Relaxed point defects in Sn2S3 (Pnma)

Each is one defect in a periodic cell, named by the atoms that it adds and removes. Nearby atoms may have rearranged, and its site needn't be the most stable one. Unless it was free, the lattice is the bulk crystal's, which may come from another functional.

One interstitial H atom (HS36Sn24, charge +1), loosely relaxed in r2SCAN+rVV10:
61
Lattice="8.972 -3.7576 0 0 11.2727 0 0 3.7576 14.0853" pbc="T T T"
S 7.499 -0.936 0.116
S 7.525 2.836 0.11
S 7.511 6.57 0.107
Sn 3.042 -0.912 0.702
Sn 3.02 2.802 0.725
Sn 3.048 6.519 0.706
S 4.651 0.926 1.54
S 4.655 4.674 1.532
S 4.609 8.431 1.501
Sn 0.136 0.934 2.252
Sn 0.144 4.671 2.26
Sn 8.941 4.692 2.79
S 1.888 2.806 2.943
S 1.85 6.607 2.89
S 1.847 10.288 2.89
S 6.39 -0.942 4.099
S 6.412 2.81 4.099
S 6.407 6.583 4.092
Sn 4.662 4.693 4.73
Sn 4.646 8.46 4.745
Sn 4.654 0.936 4.751
S 0.172 4.695 5.539
S 0.16 8.446 5.517
S 0.169 12.198 5.535
Sn 7.521 -0.944 6.325
Sn 7.505 2.794 6.344
Sn 7.499 6.594 6.338
S 3.013 2.816 6.95
S 3.028 6.576 6.952
S 3.026 10.336 6.951
S 5.957 0.928 7.144
S 5.967 4.694 7.128
S 5.952 8.456 7.143
Sn 1.463 4.695 7.759
Sn 1.518 8.451 7.794
Sn 1.457 12.214 7.756
S 8.822 2.849 8.537
S 8.823 6.553 8.535
S 8.803 -0.939 8.553
Sn 4.324 2.833 9.337
Sn 4.361 10.33 9.344
Sn 4.337 6.555 9.358
S 2.567 4.696 9.994
S 2.62 8.455 10.017
S 2.603 12.204 9.988
S 7.026 0.963 11.135
S 7.015 8.453 11.122
S 7.025 4.688 11.151
Sn 8.739 6.573 11.747
Sn 8.737 10.354 11.736
Sn 8.79 2.831 11.791
H 2.307 12.212 12.525
S 4.343 2.848 12.59
S 4.328 6.58 12.612
S 4.345 10.326 12.586
Sn 5.956 4.717 13.409
Sn 5.961 8.449 13.396
Sn 5.952 12.209 13.394
S 1.555 12.195 13.684
S 1.472 4.691 13.97
S 1.482 8.437 13.969

One interstitial H atom (HS36Sn24, charge -1), loosely relaxed in r2SCAN+rVV10:
61
Lattice="8.972 -3.7576 0 0 11.2727 0 0 3.7576 14.0853" pbc="T T T"
S 7.455 -0.931 0.076
S 7.47 2.817 0.076
S 7.474 6.591 0.068
Sn 2.997 -0.954 0.629
Sn 3.006 2.816 0.671
Sn 3.002 6.554 0.656
S 4.605 8.42 1.45
S 4.602 0.94 1.455
S 4.63 4.683 1.485
Sn 0.184 0.919 2.346
Sn 0.155 8.44 2.299
Sn 0.175 4.675 2.365
H 5.363 -0.943 2.791
S 1.935 2.807 2.94
S 1.91 6.569 2.909
S 1.933 10.306 2.896
S 6.107 -0.934 3.933
S 6.35 2.802 4.121
S 6.401 6.594 4.097
Sn 4.678 4.722 4.772
Sn 4.537 1.029 4.929
Sn 4.565 8.349 4.896
S 0.29 12.05 5.532
S 0.254 4.859 5.568
S 0.162 8.439 5.563
Sn 7.546 6.585 6.332
Sn 7.529 -0.94 6.373
Sn 7.504 2.812 6.352
S 2.964 2.881 6.96
S 3.01 6.56 7.023
S 3.055 10.316 6.966
S 5.973 4.716 7.136
S 5.849 1.065 7.22
S 5.877 8.314 7.184
Sn 1.407 4.732 7.82
Sn 1.465 8.449 7.785
Sn 1.468 12.21 7.765
S 8.824 -0.963 8.634
S 8.775 2.863 8.616
S 8.83 6.579 8.587
Sn 4.328 2.853 9.291
Sn 4.379 10.317 9.309
Sn 4.324 6.579 9.387
S 2.533 4.714 10.033
S 2.598 8.476 10.007
S 2.641 12.205 9.964
S 7.045 0.949 11.115
S 7.043 4.709 11.13
S 7.043 8.452 11.131
Sn 8.795 2.831 11.743
Sn 8.804 10.335 11.701
Sn 8.794 6.586 11.755
S 4.296 2.826 12.517
S 4.293 6.601 12.533
S 4.3 10.33 12.527
Sn 5.903 4.705 13.348
Sn 5.916 12.212 13.347
Sn 5.925 8.467 13.367
S 1.42 4.692 13.982
S 1.416 8.435 13.997
S 1.422 12.196 13.959

One interstitial H atom (HS36Sn24, atomic moments summing to 0.7 μB), relaxed in r2SCAN+rVV10:
61
Lattice="8.972 -3.7576 0 0 11.2727 0 0 3.7576 14.0853" pbc="T T T"
S 7.452 -0.931 0.087
S 7.47 2.814 0.09
S 7.461 6.591 0.104
Sn 2.985 -0.952 0.67
Sn 2.997 2.816 0.69
Sn 2.99 6.554 0.683
S 4.609 0.932 1.466
S 4.624 4.682 1.493
S 4.604 8.427 1.469
Sn 0.177 0.927 2.325
Sn 0.166 4.671 2.33
Sn 0.15 8.439 2.293
H 5.737 -0.909 2.712
S 1.892 6.563 2.932
S 1.909 10.314 2.929
S 1.923 2.809 2.95
S 6.227 -0.937 3.988
S 6.356 2.805 4.108
S 6.376 6.584 4.096
Sn 4.547 1.01 4.827
Sn 4.649 4.705 4.755
Sn 4.562 8.379 4.803
S 0.152 8.446 5.54
S 0.199 12.154 5.544
S 0.187 4.749 5.562
Sn 7.5 2.817 6.336
Sn 7.515 6.58 6.325
Sn 7.563 -0.94 6.51
S 2.988 2.839 6.948
S 3.009 6.589 6.969
S 3.02 10.321 6.953
S 5.953 4.706 7.14
S 5.895 8.403 7.136
S 5.884 0.983 7.152
Sn 1.456 4.731 7.779
Sn 1.437 8.458 7.768
Sn 1.466 12.195 7.762
S 8.786 2.832 8.576
S 8.796 6.585 8.565
S 8.856 -0.94 8.658
Sn 4.328 2.824 9.318
Sn 4.326 6.599 9.359
Sn 4.318 10.32 9.357
S 2.587 4.711 9.997
S 2.557 8.458 9.996
S 2.592 12.21 9.984
S 7.033 0.937 11.123
S 7.022 4.707 11.113
S 7.049 8.468 11.142
Sn 8.76 2.831 11.755
Sn 8.772 6.582 11.772
Sn 8.788 10.349 11.8
S 4.282 2.827 12.548
S 4.29 6.599 12.558
S 4.291 10.332 12.557
Sn 5.907 4.705 13.346
Sn 5.925 8.46 13.373
Sn 5.908 12.216 13.351
S 1.426 4.694 13.985
S 1.421 8.437 13.992
S 1.425 12.196 13.967
